Relaxed structures from a DFT study of one Ar atom in amorphous silicon oxycarbide with 9% C and no H (modelled as Si42C10O64)

They can include metastable forms, forms that only their symmetry keeps from distorting, and reference structures, such as a clean host or a free molecule. Many lattices were held, and may come from another functional. Learned potentials proposed many of the starting structures, and made any amorphous part.

A cell of the film with one added Ar (1 Ar, 10 C, 64 O and 42 Si atoms), relaxed in r2SCAN+rVV10:
117
Lattice="11.4653 -0.0098 0.0348 -0.0104 11.7536 -0.1837 0.0364 -0.1831 11.8966" pbc="T T T"
Si 0.843 6.262 -0.058
Si 11.241 8.866 -0.093
O 1.051 7.87 -0.021
Si 8.103 8.585 0.124
O 3.323 0.589 0.287
Si 2.518 3.954 0.343
Si 5.286 9.458 0.26
O 0.16 10.323 0.422
O 9.236 5.414 0.53
Si 5.547 3.936 0.602
O 1.096 3.333 0.835
Si 8.688 3.947 0.953
C 9.767 8.247 0.96
O 3.891 9.224 1.106
C 6.89 9.49 1.221
Si 9.96 6.462 1.542
C 3.869 3.926 1.598
C 7.856 1.14 1.677
C 0.246 5.879 1.676
C 7.003 4.072 1.782
Si 3.108 0.19 1.854
O 4.096 6.775 1.943
Si 0.337 10.875 1.917
O 11.143 0.581 2.028
Si 0.135 3.96 2.005
Si 7.466 11.158 2.013
C 9.913 3.232 2.122
O 1.921 10.96 2.149
O 9.051 10.796 2.212
O 4.52 11.404 2.212
Si 9.767 1.363 2.373
Si 3.726 8.284 2.421
O 6.769 6.851 2.491
Si 9.607 9.298 2.525
O 2.809 1.543 2.637
Si 6.94 2.461 2.729
Si 6.841 8.445 2.74
Si 3.87 5.392 2.758
O 2.129 8.109 2.869
Si 3.877 2.676 3.022
O 9.326 6.202 3.031
O 11.115 9.768 2.996
Si 6.713 5.361 3.135
Si 1.208 6.719 3.129
O 5.403 2.109 3.167
O 8.361 8.71 3.431
O 0.798 3.556 3.452
C 5.212 8.948 3.549
O 6.699 11.278 3.487
O 5.197 5.009 3.596
Si 5.139 10.78 3.566
Si 9.417 3.136 3.942
O 9.874 1.553 4.05
C 2.465 5.673 3.981
O 7.794 2.894 4.061
O 0.018 6.781 4.276
O 3.22 3.148 4.459
Si 10.057 6.01 4.482
Si 1.857 4.048 4.574
O 7.401 5.428 4.61
O 10.002 4.387 4.803
O 4.154 11.225 4.781
O 4.577 6.966 5.135
Si 5.465 8.273 5.246
Si 3.064 6.593 5.466
O 9.313 6.741 5.703
O 6.933 7.786 5.716
Si 7.734 6.388 5.867
O 2.14 7.897 5.881
O 1.118 4.089 6.036
Ar 5.718 3.086 6.18
Si 4.121 10.649 6.302
O 4.952 9.265 6.395
O 3.366 5.755 6.836
O 2.656 10.292 6.898
O 7.498 5.607 7.246
Si 1.968 8.845 7.221
O 5.004 -0.043 7.283
Si 0.879 4.448 7.607
O 0.447 9.159 7.688
O 1.237 5.994 8.036
O 10.818 4.533 8.2
Si 2.809 6.356 8.244
O 2.817 7.979 8.366
O 1.889 3.482 8.451
O 10.275 7.287 8.513
O 9.464 10.035 8.608
Si 5.779 0.037 8.672
O 6.612 1.416 8.716
Si 10.642 8.862 8.716
Si 7.448 5.338 8.836
O 6.852 10.61 8.78
O 4.547 3.047 8.893
Si 10.412 5.801 9.21
O 6.986 3.863 9.253
Si 3.199 3.762 9.377
O 3.436 5.401 9.383
O 6.354 6.387 9.417
Si 5.985 2.657 9.555
O 8.873 5.492 9.568
Si 8.243 10.512 9.634
O 4.538 0.189 9.729
O 11.071 8.953 10.252
O 11.346 5.779 10.579
O 8.286 0.149 10.748
O 8.236 9.26 10.656
O 2.98 3.088 10.837
Si 6.067 6.584 10.996
O 5.223 7.973 11.152
Si 4.745 0.456 11.315
C 5.893 2.047 11.388
O 5.429 10.761 11.509
O 8.61 2.75 11.553
O 5.526 5.138 11.57
Si 7.71 1.379 11.728
O 7.477 6.958 11.703
O 2.29 5.318 11.759

A cell of the film with one added Ar (1 Ar, 10 C, 64 O and 42 Si atoms), relaxed in r2SCAN+rVV10:
117
Lattice="11.4653 -0.0098 0.0348 -0.0104 11.7536 -0.1837 0.0364 -0.1831 11.8966" pbc="T T T"
Si 0.882 6.279 -0.054
Si 11.284 8.886 -0.083
O 1.091 7.888 -0.014
Si 8.144 8.607 0.128
O 3.367 0.62 0.297
Si 2.562 3.967 0.34
Si 5.324 9.479 0.264
O 0.202 10.343 0.435
O 9.272 5.434 0.539
Si 5.588 3.955 0.605
O 1.138 3.348 0.836
Si 8.727 3.966 0.962
C 9.808 8.267 0.968
O 3.93 9.246 1.111
C 6.928 9.511 1.224
Si 10.001 6.48 1.549
C 3.909 3.942 1.602
C 7.888 1.162 1.684
C 0.287 5.895 1.681
C 7.041 4.088 1.79
Si 3.149 0.218 1.864
O 4.133 6.794 1.944
Si 0.377 10.898 1.929
O 11.179 0.603 2.042
Si 0.178 3.974 2.012
Si 7.503 11.178 2.019
C 9.951 3.25 2.134
O 9.089 10.818 2.216
O 1.962 10.988 2.157
O 4.561 11.425 2.218
Si 9.798 1.381 2.38
Si 3.764 8.304 2.424
O 6.81 6.87 2.492
Si 9.647 9.319 2.531
O 2.853 1.566 2.656
Si 6.975 2.482 2.746
Si 6.88 8.464 2.742
Si 3.908 5.413 2.76
O 2.166 8.13 2.873
Si 3.921 2.7 3.04
O 9.368 6.221 3.039
O 11.153 9.792 3.008
Si 6.75 5.38 3.138
Si 1.247 6.738 3.134
O 5.442 2.13 3.192
O 8.399 8.73 3.434
O 0.849 3.57 3.456
O 6.738 11.294 3.494
O 5.234 5.03 3.6
C 5.251 8.964 3.551
Si 5.178 10.797 3.572
Si 9.443 3.154 3.953
C 2.505 5.694 3.985
O 9.887 1.567 4.055
O 7.818 2.918 4.085
O 0.057 6.798 4.283
O 3.276 3.179 4.481
Si 10.098 6.025 4.49
Si 1.903 4.069 4.583
O 7.438 5.445 4.611
O 10.042 4.401 4.81
O 4.189 11.233 4.786
O 4.615 6.987 5.139
Si 5.508 8.29 5.249
Si 3.103 6.613 5.471
Ar 1.046 0.763 5.568
O 9.352 6.751 5.713
O 6.975 7.801 5.716
Si 7.77 6.4 5.87
O 2.179 7.917 5.891
O 1.156 4.123 6.04
Si 4.167 10.662 6.308
O 5.003 9.282 6.4
O 3.404 5.774 6.84
O 2.713 10.302 6.923
O 7.521 5.614 7.244
Si 2.013 8.861 7.235
O 5.05 -0.022 7.28
Si 0.919 4.47 7.614
O 0.493 9.184 7.7
O 1.279 6.013 8.051
O 10.857 4.555 8.206
Si 2.853 6.372 8.251
O 2.862 7.994 8.378
O 1.93 3.499 8.453
O 10.32 7.312 8.518
O 9.509 10.06 8.615
Si 5.823 0.062 8.669
O 6.653 1.444 8.697
Si 10.687 8.887 8.725
Si 7.484 5.359 8.837
O 6.896 10.636 8.784
O 4.596 3.072 8.852
Si 10.451 5.825 9.213
O 7.029 3.884 9.261
Si 3.249 3.777 9.367
O 3.485 5.415 9.385
O 6.391 6.408 9.42
Si 6.024 2.678 9.542
O 8.91 5.522 9.565
Si 8.285 10.536 9.64
O 4.584 0.216 9.728
O 11.113 8.977 10.262
O 11.381 5.801 10.587
O 8.279 9.285 10.662
O 8.325 0.174 10.753
O 3.04 3.107 10.833
Si 6.107 6.605 10.999
O 5.262 7.994 11.157
Si 4.785 0.479 11.317
C 5.931 2.071 11.382
O 5.464 10.782 11.51
O 8.651 2.771 11.561
O 5.57 5.159 11.576
Si 7.747 1.403 11.732
O 7.519 6.981 11.703
O 2.326 5.33 11.756

A cell of the film (10 C, 64 O and 42 Si atoms), relaxed in r2SCAN+rVV10:
116
Lattice="11.471 -0.129 0.153 -0.1281 11.8684 0.2918 0.1527 0.2932 11.757" pbc="T T T"
Si 3.9 5.396 0.279
O 10.325 5.033 0.417
O 3.348 6.892 0.435
O 7.371 7.14 0.364
Si 11.143 6.386 0.536
O 10.116 7.541 1.08
Si 3.741 8.254 1.206
O 6.815 0.23 1.364
O 8.409 3.699 1.433
O 0.84 6.319 1.471
O 4.145 4.665 1.719
O 5.287 8.076 1.742
Si 6.771 7.363 1.862
O 2.544 8.277 2.337
Si 8.255 4.664 2.747
Si 1.309 7.22 2.715
Si 9.704 7.353 2.662
C 6.646 5.712 2.786
O 9.487 5.73 2.871
Si 5.092 4.766 3.057
C 8.037 8.037 3.228
Si 6.839 11.73 3.247
O 8.258 10.918 3.39
O 0.025 11.433 3.52
O 5.516 3.316 3.646
C 11.29 7.968 3.556
O 5.626 10.63 3.59
O 1.794 6.053 3.741
O 8.454 3.594 3.95
Si 0.027 9.881 4.04
O 10.288 1.529 4.149
Si 6.855 6.868 4.22
O 4.27 5.494 4.28
Si 8.386 9.545 4.303
Si 0.082 0.698 4.432
C 7.162 1.111 4.472
O 5.622 7.94 4.466
Si 8.822 2.162 4.614
O 1.589 1.252 4.748
O 4.224 1.337 4.685
Si 2.951 6.204 4.848
Si 5.593 9.548 4.835
Si 5.58 2.235 4.862
O 1.454 9.903 4.917
O 3.025 7.805 5.11
C 9.976 9.472 5.225
Si 10.673 7.701 5.341
O 7.116 5.921 5.52
O 9.678 6.426 5.619
Si 2.927 1.256 5.673
C 7.149 9.825 5.71
Si 1.978 8.753 5.934
O 4.432 9.943 5.898
O 9.158 2.558 6.148
Si 7.187 11.643 6.139
O 2.456 5.601 6.273
O 11.118 11.73 6.318
O 5.373 2.988 6.378
Si 8.354 6.118 6.543
C 0.495 7.844 6.494
O 2.865 2.565 6.647
Si 9.912 10.687 6.614
O 6.097 0.105 6.848
O 8.657 11.704 6.836
O 3.243 11.988 7.093
Si 1.269 6.27 7.157
O 8.061 7.566 7.209
Si 7.062 8.805 7.281
O 11.501 5.102 7.376
O 5.515 8.214 7.442
O 2.733 9.006 7.37
Si 4.312 9.325 7.448
Si 4.169 2.907 7.575
Si 8.996 2.958 7.674
C 8.682 4.834 7.849
O 10.094 9.755 7.917
Si 4.616 11.965 8.043
Si 11.009 8.438 8.093
O 7.752 2.081 8.246
Si 10.301 5.53 8.398
O 10.316 2.592 8.59
O 3.563 4.014 8.635
O 1.838 6.662 8.644
O 10.194 7.13 8.637
O 7.351 9.67 8.65
C 4.833 1.592 8.786
C 4.635 10.381 8.982
O 0.55 9.036 9.077
Si 6.507 2.291 9.267
O 6.319 3.927 9.267
Si 7.588 4.951 9.356
O 7.205 6.506 9.56
O 1.194 3.335 9.663
Si 1.487 7.873 9.686
O 10.774 4.873 9.768
Si 6.235 9.934 9.81
Si 11.066 3.279 9.866
Si 2.724 3.739 10.02
O 2.742 8.732 10.143
Si 3.873 1.088 10.35
Si 3.428 10.158 10.43
O 5.85 8.507 10.503
O 2.736 11.659 10.453
O 7.023 1.73 10.717
O 8.338 4.497 10.704
O 0.608 7.211 10.827
O 3.171 2.427 10.861
Si 6.507 7.093 10.884
O 6.732 10.968 10.988
O 2.999 4.946 11.061
O 10.329 2.896 11.28
O 5.505 5.91 11.345
O 4.877 0.598 11.526
Si 6.483 0.45 11.57
Si 9.433 4.164 11.838
O 3.876 9.857 11.998

A cell of the film with one added Ar (1 Ar, 10 C, 64 O and 42 Si atoms), relaxed in r2SCAN+rVV10:
117
Lattice="11.471 -0.129 0.153 -0.1281 11.8684 0.2918 0.1527 0.2932 11.757" pbc="T T T"
Si 3.9 5.395 0.281
O 10.332 5.025 0.422
O 3.349 6.891 0.437
O 7.37 7.141 0.367
Si 11.144 6.382 0.538
O 10.113 7.533 1.08
Si 3.741 8.254 1.208
O 6.819 0.23 1.367
O 8.409 3.699 1.436
O 0.842 6.319 1.472
O 4.146 4.663 1.721
O 5.287 8.076 1.746
Si 6.771 7.364 1.865
O 2.544 8.278 2.339
Si 1.308 7.221 2.716
Si 9.702 7.352 2.663
Si 8.254 4.663 2.75
C 6.646 5.712 2.788
O 9.487 5.729 2.875
Si 5.092 4.765 3.059
C 8.037 8.037 3.229
Si 6.84 11.73 3.25
O 8.258 10.919 3.393
O 0.027 11.436 3.521
O 5.515 3.316 3.649
C 11.289 7.971 3.553
O 5.628 10.629 3.592
O 1.791 6.056 3.744
O 8.453 3.594 3.953
Si 0.027 9.882 4.04
O 10.288 1.528 4.152
Si 6.855 6.867 4.222
O 4.268 5.494 4.281
Si 8.386 9.545 4.305
Si 0.083 0.699 4.435
C 7.162 1.111 4.475
O 5.624 7.94 4.47
Si 8.822 2.162 4.617
O 4.224 1.337 4.688
O 1.59 1.254 4.751
Si 2.95 6.205 4.849
Si 5.594 9.548 4.837
Si 5.58 2.235 4.865
O 1.454 9.903 4.917
O 3.026 7.805 5.114
C 9.976 9.474 5.226
Si 10.673 7.702 5.342
O 7.117 5.921 5.523
O 9.679 6.427 5.621
Si 2.927 1.256 5.676
C 7.149 9.825 5.713
Si 1.978 8.754 5.935
O 4.432 9.944 5.9
Si 7.188 11.643 6.142
O 9.159 2.559 6.15
O 2.456 5.601 6.274
O 11.119 11.73 6.32
O 5.373 2.988 6.381
Si 8.356 6.118 6.546
C 0.496 7.845 6.495
Si 9.912 10.687 6.616
O 2.865 2.565 6.65
O 8.658 11.705 6.838
O 6.099 0.106 6.853
O 3.244 11.989 7.096
Si 1.27 6.271 7.158
O 8.062 7.566 7.212
Si 7.063 8.805 7.284
O 11.503 5.101 7.379
O 5.515 8.215 7.445
O 2.733 9.008 7.371
Si 4.312 9.326 7.45
Si 4.169 2.907 7.579
Si 8.997 2.957 7.677
C 8.684 4.833 7.852
O 10.094 9.755 7.919
Si 4.617 11.965 8.046
Si 11.008 8.438 8.095
O 7.752 2.08 8.248
Si 10.303 5.528 8.402
O 10.316 2.588 8.593
O 3.561 4.012 8.64
O 1.838 6.664 8.645
O 10.196 7.128 8.64
O 7.352 9.67 8.653
C 4.834 1.591 8.789
C 4.636 10.381 8.985
O 0.548 9.037 9.079
Si 6.509 2.29 9.269
O 6.321 3.926 9.271
Si 7.59 4.951 9.36
O 7.206 6.506 9.563
O 1.194 3.328 9.67
Si 1.485 7.874 9.688
O 10.775 4.868 9.771
Si 6.236 9.933 9.813
Si 11.066 3.274 9.87
Si 2.723 3.736 10.026
O 2.741 8.732 10.146
Si 3.876 1.087 10.354
Si 3.428 10.158 10.432
O 5.849 8.506 10.505
O 2.737 11.659 10.458
O 7.026 1.728 10.719
O 8.34 4.498 10.708
O 0.606 7.211 10.828
O 3.173 2.425 10.867
Si 6.507 7.093 10.886
O 6.734 10.965 10.99
O 2.998 4.944 11.065
O 10.326 2.892 11.282
O 5.504 5.91 11.346
O 4.88 0.597 11.529
Si 6.487 0.449 11.572
Si 9.434 4.161 11.841
O 3.877 9.857 11.999
Ar 10.344 11.142 12

A cell of the film with one added Ar (1 Ar, 10 C, 64 O and 42 Si atoms), relaxed in r2SCAN+rVV10:
117
Lattice="11.471 -0.129 0.153 -0.1281 11.8684 0.2918 0.1527 0.2932 11.757" pbc="T T T"
Si 3.9 5.398 0.275
O 10.323 5.039 0.411
O 3.35 6.894 0.43
O 7.37 7.146 0.359
Si 11.14 6.393 0.531
O 10.113 7.548 1.075
Si 3.741 8.257 1.201
O 6.818 0.232 1.36
O 8.41 3.702 1.43
O 0.838 6.324 1.465
O 4.145 4.667 1.715
O 5.287 8.08 1.738
Si 6.771 7.367 1.858
O 2.543 8.281 2.331
Si 8.255 4.668 2.744
Si 1.308 7.224 2.709
Si 9.703 7.358 2.657
C 6.646 5.715 2.782
O 9.488 5.735 2.865
Si 5.092 4.768 3.052
C 8.036 8.041 3.223
Si 6.841 11.734 3.244
O 8.259 10.921 3.386
O 0.023 11.437 3.515
O 5.515 3.318 3.642
C 11.29 7.972 3.55
O 5.628 10.633 3.585
O 1.792 6.056 3.735
O 8.455 3.599 3.946
Si 0.027 9.884 4.036
O 10.288 1.532 4.144
Si 6.854 6.871 4.216
O 4.268 5.497 4.275
Si 8.386 9.549 4.299
Si 0.083 0.702 4.427
C 7.163 1.115 4.468
O 5.623 7.944 4.461
Si 8.823 2.166 4.61
O 1.589 1.257 4.745
O 4.224 1.34 4.682
Si 2.949 6.206 4.842
Si 5.593 9.551 4.83
Si 5.58 2.238 4.859
O 1.453 9.905 4.913
O 3.024 7.807 5.105
C 9.976 9.476 5.22
Si 10.672 7.704 5.337
O 7.116 5.925 5.516
O 9.678 6.429 5.615
Si 2.927 1.259 5.669
C 7.149 9.829 5.706
Si 1.978 8.755 5.929
O 4.431 9.946 5.893
O 9.162 2.562 6.144
Si 7.187 11.646 6.135
O 2.454 5.604 6.267
O 11.118 11.734 6.312
O 5.373 2.991 6.374
Si 8.354 6.121 6.54
C 0.495 7.847 6.488
O 2.865 2.568 6.643
Si 9.911 10.691 6.61
O 6.098 0.108 6.845
O 8.657 11.708 6.834
O 3.243 11.992 7.09
Si 1.269 6.273 7.153
O 8.061 7.569 7.207
Si 7.063 8.808 7.278
O 11.502 5.104 7.372
O 5.515 8.218 7.439
O 2.733 9.008 7.365
Si 4.312 9.328 7.443
Si 4.17 2.91 7.572
Si 8.997 2.96 7.67
C 8.683 4.836 7.845
O 10.092 9.759 7.912
Si 4.616 11.968 8.039
Si 11.008 8.442 8.087
O 7.75 2.084 8.238
Si 10.301 5.533 8.394
O 10.314 2.59 8.59
O 3.563 4.016 8.632
O 1.836 6.666 8.64
O 10.195 7.133 8.632
O 7.351 9.672 8.647
C 4.833 1.594 8.782
C 4.634 10.383 8.978
O 0.551 9.042 9.068
Si 6.508 2.292 9.262
O 6.32 3.928 9.265
Si 7.589 4.952 9.353
O 7.206 6.508 9.557
O 1.195 3.338 9.659
Si 1.485 7.879 9.68
O 10.773 4.874 9.764
Si 6.233 9.935 9.806
Si 11.067 3.281 9.863
Si 2.724 3.742 10.017
O 2.74 8.736 10.14
Si 3.874 1.092 10.347
Si 3.427 10.162 10.425
O 2.735 11.663 10.45
O 5.847 8.507 10.498
O 7.028 1.728 10.71
O 8.338 4.497 10.701
O 0.602 7.223 10.822
O 3.17 2.429 10.858
Si 6.507 7.095 10.88
O 6.727 10.967 10.985
O 2.998 4.949 11.057
O 10.331 2.899 11.278
O 5.505 5.911 11.341
Ar 10.171 11.065 11.283
O 4.879 0.604 11.523
Si 6.484 0.451 11.566
Si 9.433 4.166 11.834
O 3.877 9.861 11.993

A cell of the film with one added Ar (1 Ar, 10 C, 64 O and 42 Si atoms), relaxed in r2SCAN+rVV10:
117
Lattice="11.471 -0.129 0.153 -0.1281 11.8684 0.2918 0.1527 0.2932 11.757" pbc="T T T"
Si 3.902 5.395 0.277
O 10.328 5.032 0.416
O 3.351 6.89 0.436
O 7.372 7.137 0.363
Si 11.143 6.387 0.532
O 10.116 7.54 1.078
Si 3.744 8.253 1.205
O 6.816 0.229 1.365
O 8.413 3.697 1.433
O 0.843 6.325 1.466
O 4.15 4.662 1.716
O 5.29 8.075 1.742
Ar 1.112 3.03 1.906
Si 6.773 7.361 1.861
O 2.546 8.278 2.337
Si 8.258 4.662 2.747
Si 1.311 7.221 2.713
Si 9.705 7.351 2.66
C 6.649 5.709 2.785
O 9.491 5.728 2.87
Si 5.094 4.763 3.055
C 8.039 8.034 3.226
Si 6.839 11.728 3.247
O 8.258 10.916 3.389
O 0.027 11.433 3.519
O 5.516 3.313 3.645
C 11.292 7.967 3.554
O 5.627 10.627 3.589
O 1.794 6.051 3.735
O 8.456 3.591 3.949
Si 0.028 9.88 4.039
O 10.282 1.521 4.155
Si 6.856 6.865 4.219
O 4.27 5.491 4.277
Si 8.387 9.543 4.302
Si 0.082 0.696 4.433
C 7.161 1.109 4.472
O 5.625 7.938 4.466
Si 8.819 2.159 4.615
O 4.222 1.336 4.684
O 1.588 1.25 4.754
Si 2.95 6.201 4.844
Si 5.594 9.545 4.834
Si 5.579 2.233 4.862
O 1.455 9.901 4.915
O 3.025 7.801 5.109
C 9.977 9.471 5.223
Si 10.674 7.699 5.34
O 7.118 5.919 5.52
O 9.68 6.425 5.618
Si 2.927 1.254 5.675
C 7.15 9.823 5.709
Si 1.979 8.751 5.932
O 4.433 9.941 5.897
O 9.154 2.559 6.148
Si 7.188 11.641 6.138
O 2.453 5.597 6.268
O 11.12 11.725 6.318
O 5.373 2.985 6.378
Si 8.356 6.116 6.543
C 0.496 7.843 6.492
O 2.865 2.563 6.649
Si 9.912 10.685 6.614
O 6.099 0.103 6.849
O 8.658 11.703 6.835
O 3.246 11.986 7.094
Si 1.27 6.268 7.155
O 8.063 7.565 7.208
Si 7.064 8.803 7.281
O 11.502 5.1 7.375
O 5.516 8.213 7.442
O 2.734 9.004 7.368
Si 4.313 9.323 7.447
Si 4.17 2.905 7.576
Si 8.997 2.957 7.675
C 8.684 4.833 7.849
O 10.093 9.753 7.916
Si 4.618 11.963 8.044
Si 11.009 8.436 8.092
O 7.754 2.079 8.25
Si 10.303 5.528 8.398
O 10.319 2.59 8.588
O 3.562 4.011 8.636
O 1.84 6.661 8.64
O 10.196 7.128 8.637
O 7.352 9.669 8.649
C 4.835 1.59 8.786
C 4.637 10.379 8.982
O 0.551 9.035 9.075
Si 6.508 2.29 9.268
O 6.32 3.927 9.267
Si 7.589 4.951 9.356
O 7.205 6.506 9.558
O 1.195 3.331 9.668
Si 1.488 7.872 9.683
O 10.775 4.87 9.767
Si 6.237 9.933 9.81
Si 11.067 3.276 9.866
Si 2.725 3.737 10.022
O 2.743 8.73 10.143
Si 3.875 1.086 10.35
Si 3.429 10.156 10.429
O 5.852 8.506 10.504
O 2.737 11.657 10.453
O 7.023 1.731 10.72
O 8.338 4.5 10.706
O 0.607 7.208 10.822
O 3.174 2.424 10.863
Si 6.509 7.092 10.883
O 6.734 10.967 10.986
O 3.001 4.944 11.06
O 10.326 2.894 11.277
O 5.506 5.909 11.341
O 4.878 0.595 11.527
Si 6.484 0.449 11.57
Si 9.434 4.163 11.837
O 3.879 9.855 11.996

A cell of the film with one added Ar (1 Ar, 10 C, 64 O and 42 Si atoms), relaxed in r2SCAN+rVV10:
117
Lattice="11.471 -0.129 0.153 -0.1281 11.8684 0.2918 0.1527 0.2932 11.757" pbc="T T T"
Si 3.897 5.396 0.279
O 10.328 5.033 0.417
O 3.346 6.891 0.434
O 7.368 7.139 0.364
Si 11.144 6.387 0.537
O 10.116 7.542 1.08
Si 3.74 8.254 1.204
O 6.818 0.226 1.358
O 8.411 3.7 1.434
O 0.839 6.32 1.474
O 4.143 4.665 1.719
O 5.285 8.075 1.742
Si 6.769 7.364 1.862
O 2.542 8.281 2.334
Ar 2.798 11.841 2.377
Si 8.253 4.666 2.746
Si 1.307 7.224 2.716
Si 9.702 7.354 2.662
C 6.644 5.712 2.785
O 9.486 5.731 2.87
Si 5.09 4.767 3.057
C 8.036 8.037 3.227
Si 6.842 11.73 3.243
O 8.26 10.919 3.39
O -0.009 11.435 3.537
O 5.509 3.315 3.644
C 11.287 7.97 3.558
O 5.632 10.628 3.586
O 1.791 6.057 3.742
O 8.448 3.598 3.95
Si 0.017 9.882 4.048
O 10.284 1.536 4.156
Si 6.854 6.867 4.22
O 4.268 5.497 4.279
Si 8.384 9.545 4.303
Si 0.071 0.701 4.447
C 7.16 1.113 4.47
O 5.622 7.939 4.466
Si 8.817 2.167 4.615
O 4.219 1.342 4.697
O 1.578 1.256 4.764
Si 2.95 6.208 4.848
Si 5.592 9.547 4.832
Si 5.577 2.239 4.864
O 1.447 9.908 4.92
O 3.022 7.809 5.109
C 9.969 9.467 5.233
Si 10.67 7.698 5.345
O 7.117 5.919 5.519
O 9.68 6.421 5.62
Si 2.921 1.259 5.683
C 7.146 9.825 5.708
Si 1.975 8.757 5.934
O 4.43 9.945 5.894
O 9.157 2.563 6.147
Si 7.185 11.643 6.136
O 2.457 5.605 6.273
O 11.11 11.731 6.331
O 5.373 2.999 6.376
Si 8.355 6.115 6.543
C 0.495 7.846 6.496
Si 9.905 10.684 6.622
O 2.863 2.57 6.654
O 6.094 0.108 6.841
O 8.651 11.703 6.839
O 3.238 11.989 7.099
Si 1.271 6.272 7.158
O 8.06 7.564 7.206
Si 7.061 8.802 7.277
O 11.504 5.103 7.376
O 5.513 8.215 7.438
O 2.733 9.011 7.369
Si 4.313 9.328 7.445
Si 4.172 2.914 7.576
Si 8.998 2.959 7.675
C 8.685 4.834 7.851
O 10.091 9.754 7.924
Si 4.616 11.967 8.041
Si 11.007 8.438 8.097
O 7.752 2.08 8.238
Si 10.304 5.529 8.399
O 10.317 2.59 8.591
O 3.564 4.016 8.641
O 1.84 6.664 8.644
O 10.194 7.128 8.64
O 7.353 9.667 8.644
C 4.837 1.596 8.779
C 4.641 10.383 8.98
O 0.549 9.036 9.08
Si 6.513 2.29 9.263
O 6.323 3.926 9.269
Si 7.591 4.951 9.357
O 7.204 6.505 9.559
O 1.198 3.325 9.669
Si 1.488 7.875 9.687
O 10.78 4.87 9.768
Si 6.242 9.932 9.807
Si 11.069 3.276 9.867
Si 2.726 3.735 10.025
O 2.745 8.734 10.138
Si 3.881 1.087 10.338
Si 3.432 10.16 10.426
O 2.739 11.661 10.449
O 5.851 8.506 10.5
O 7.043 1.728 10.709
O 8.341 4.501 10.706
O 0.612 7.212 10.83
O 3.183 2.422 10.865
Si 6.506 7.093 10.883
O 6.758 10.959 10.982
O 2.995 4.942 11.066
O 10.329 2.896 11.281
O 5.501 5.91 11.342
O 4.903 0.584 11.488
Si 6.505 0.444 11.557
Si 9.435 4.164 11.839
O 3.883 9.854 11.991

A cell of the film with one added Ar (1 Ar, 10 C, 64 O and 42 Si atoms), relaxed in r2SCAN+rVV10:
117
Lattice="11.471 -0.129 0.153 -0.1281 11.8684 0.2918 0.1527 0.2932 11.757" pbc="T T T"
Si 3.901 5.392 0.312
O 7.376 7.124 0.386
O 10.358 4.99 0.458
O 3.359 6.891 0.472
Si 11.155 6.359 0.556
O 10.117 7.505 1.1
Si 3.761 8.267 1.218
O 6.81 0.21 1.389
O 8.419 3.675 1.453
O 0.861 6.326 1.485
O 4.142 4.664 1.756
O 5.3 8.069 1.77
Si 6.779 7.344 1.885
O 2.541 8.343 2.322
Si 1.341 7.252 2.708
Si 9.711 7.323 2.684
Si 8.257 4.634 2.769
C 6.654 5.689 2.806
O 9.49 5.702 2.899
Si 5.1 4.748 3.087
C 8.045 8.011 3.25
Si 6.83 11.703 3.269
O 8.249 10.891 3.409
O 0.033 11.401 3.534
C 11.301 7.944 3.575
O 5.62 10.599 3.609
O 5.511 3.288 3.66
O 1.926 6.115 3.695
O 8.445 3.551 3.963
Si 0.03 9.854 4.059
O 10.224 1.416 4.173
Si 6.863 6.842 4.242
O 4.319 5.473 4.343
Si 8.387 9.521 4.324
Ar 0.166 4.06 4.427
Si 0.067 0.652 4.457
C 7.14 1.08 4.494
O 5.631 7.915 4.491
Si 8.793 2.117 4.636
O 4.203 1.32 4.702
O 1.572 1.218 4.775
Si 5.564 2.209 4.88
Si 3.005 6.221 4.874
Si 5.593 9.524 4.859
O 1.458 9.88 4.934
O 3.064 7.814 5.174
C 9.977 9.448 5.243
Si 10.681 7.682 5.364
O 7.13 5.894 5.54
Si 2.912 1.236 5.697
O 9.687 6.41 5.651
C 7.149 9.801 5.733
O 4.439 9.935 5.925
Si 1.984 8.75 5.969
O 9.143 2.532 6.165
Si 7.181 11.618 6.162
O 2.448 5.596 6.269
O 11.123 11.688 6.349
O 5.361 2.965 6.395
C 0.501 7.832 6.519
Si 8.36 6.099 6.57
Si 9.905 10.659 6.637
O 2.851 2.549 6.669
O 8.654 11.682 6.853
O 3.243 11.976 7.12
Si 1.281 6.263 7.18
O 8.055 7.544 7.235
O 5.972 11.956 7.171
O 0.049 5.22 7.271
Si 7.058 8.784 7.306
O 2.727 9.025 7.407
O 5.508 8.2 7.469
Si 4.312 9.319 7.474
Si 4.16 2.891 7.595
Si 8.998 2.938 7.692
C 8.691 4.815 7.874
O 10.08 9.727 7.94
Si 11.005 8.419 8.118
Si 4.616 11.954 8.068
O 7.755 2.066 8.273
Si 10.306 5.512 8.43
O 10.325 2.575 8.601
O 3.56 4.004 8.655
O 1.864 6.665 8.659
O 10.193 7.111 8.663
O 7.347 9.654 8.671
C 4.831 1.583 8.808
C 4.637 10.37 9.007
O 0.544 9.022 9.102
Si 6.509 2.278 9.291
O 6.326 3.914 9.296
Si 7.597 4.935 9.383
O 7.207 6.489 9.583
O 1.199 3.324 9.688
Si 1.488 7.864 9.709
O 10.769 4.85 9.8
Si 6.235 9.919 9.835
Si 11.07 3.257 9.884
Si 2.727 3.735 10.046
O 2.728 8.734 10.188
Si 3.875 1.084 10.374
Si 3.431 10.157 10.447
O 5.854 8.489 10.524
O 2.736 11.656 10.476
O 7.025 1.716 10.741
O 8.347 4.493 10.735
O 0.605 7.18 10.835
O 3.177 2.424 10.888
Si 6.511 7.077 10.907
O 6.732 10.954 11.01
O 3.003 4.943 11.088
O 10.328 2.867 11.294
O 5.506 5.898 11.374
O 4.877 0.594 11.55
Si 6.482 0.436 11.593
Si 9.446 4.141 11.86
O 3.92 9.861 12.001
